Relaxed surfaces of W8GeSe7S8 (P3m1)

Miller indices refer to the conventional cell with roughly a = 6.5 Å, c = 12.9 Å. A slab's termination, or an adsorbate's site, needn't be the most stable one. Unless it was free, the lattice is the bulk crystal's, which may come from another functional.

A (0001) slab (2 Ge, 16 S, 14 Se and 16 W atoms), relaxed in r2SCAN+D4 with the first 16 atoms held:
48
Lattice="6.4366 0 0 0 11.1811 0 0 0 24.6568" pbc="T T F"
S 0 1.859 10.603
S 3.218 1.857 10.604
S 1.607 4.651 10.603
S 4.829 4.651 10.603
S 0 7.448 10.604
S 3.218 7.449 10.603
S 1.611 10.242 10.603
S 4.826 10.242 10.603
S 1.6 0.913 13.723
S 4.836 0.913 13.723
S 0 3.713 13.672
S 3.218 3.73 13.731
S 1.618 6.503 13.723
S 4.819 6.503 13.723
S 0 9.32 13.731
S 3.218 9.304 13.672
Se 0 1.856 7.371
Se 3.218 1.857 7.37
Se 1.609 4.652 7.371
Se 4.827 4.652 7.371
Se 0 7.447 7.37
Se 3.218 7.447 7.371
Se 1.609 10.243 7.371
Se 4.828 10.243 7.371
W 1.61 0.924 9.073
W 4.827 0.924 9.073
W 0 3.719 9.071
W 3.218 3.719 9.073
W 1.608 6.515 9.073
W 4.828 6.515 9.073
W 0 9.309 9.073
W 3.218 9.31 9.071
W 0 1.903 15.231
W 3.218 1.853 15.244
W 1.548 4.628 15.235
W 4.888 4.628 15.235
W 0 7.444 15.244
W 3.218 7.493 15.231
W 1.67 10.218 15.235
W 4.767 10.218 15.235
Se 1.616 0.926 16.942
Se 4.821 0.926 16.942
Se 3.218 3.715 16.939
Se 1.602 6.517 16.942
Se 4.834 6.517 16.942
Se 0 9.306 16.939
Ge 0 3.706 17.316
Ge 3.218 9.297 17.316

A (0001) slab (2 Ge, 16 S, 14 Se and 16 W atoms), relaxed in r2SCAN+D4 with the first 16 atoms held:
48
Lattice="6.4366 0 0 0 11.1811 0 0 0 24.6477" pbc="T T F"
Se 1.616 0.934 10.641
Se 4.82 0.934 10.641
Se 3.218 3.725 10.637
Se 1.602 6.525 10.641
Se 4.834 6.525 10.641
Se 0 9.315 10.637
Ge 0 3.711 10.984
Ge 3.218 9.302 10.984
Se 0 1.853 14.044
Se 3.218 1.857 14.045
Se 1.612 4.654 14.043
Se 4.825 4.654 14.043
Se 0 7.447 14.045
Se 3.218 7.444 14.044
Se 1.606 10.245 14.043
Se 4.83 10.245 14.043
S 1.599 0.92 7.416
S 4.837 0.92 7.416
S 0 3.722 7.36
S 3.218 3.739 7.426
S 1.619 6.51 7.416
S 4.818 6.51 7.416
S 0 9.33 7.426
S 3.218 9.312 7.36
W 0 1.909 8.925
W 3.218 1.861 8.941
W 1.548 4.637 8.93
W 4.889 4.637 8.93
W 0 7.452 8.941
W 3.218 7.5 8.925
W 1.671 10.227 8.93
W 4.766 10.227 8.93
W 1.609 0.924 15.749
W 4.827 0.924 15.749
W 0 3.719 15.74
W 3.218 3.72 15.749
W 1.609 6.515 15.749
W 4.828 6.515 15.749
W 0 9.31 15.749
W 3.218 9.31 15.74
S 0 1.859 17.279
S 3.218 1.857 17.28
S 1.607 4.651 17.279
S 4.83 4.651 17.279
S 0 7.448 17.28
S 3.218 7.45 17.279
S 1.611 10.241 17.279
S 4.825 10.241 17.279
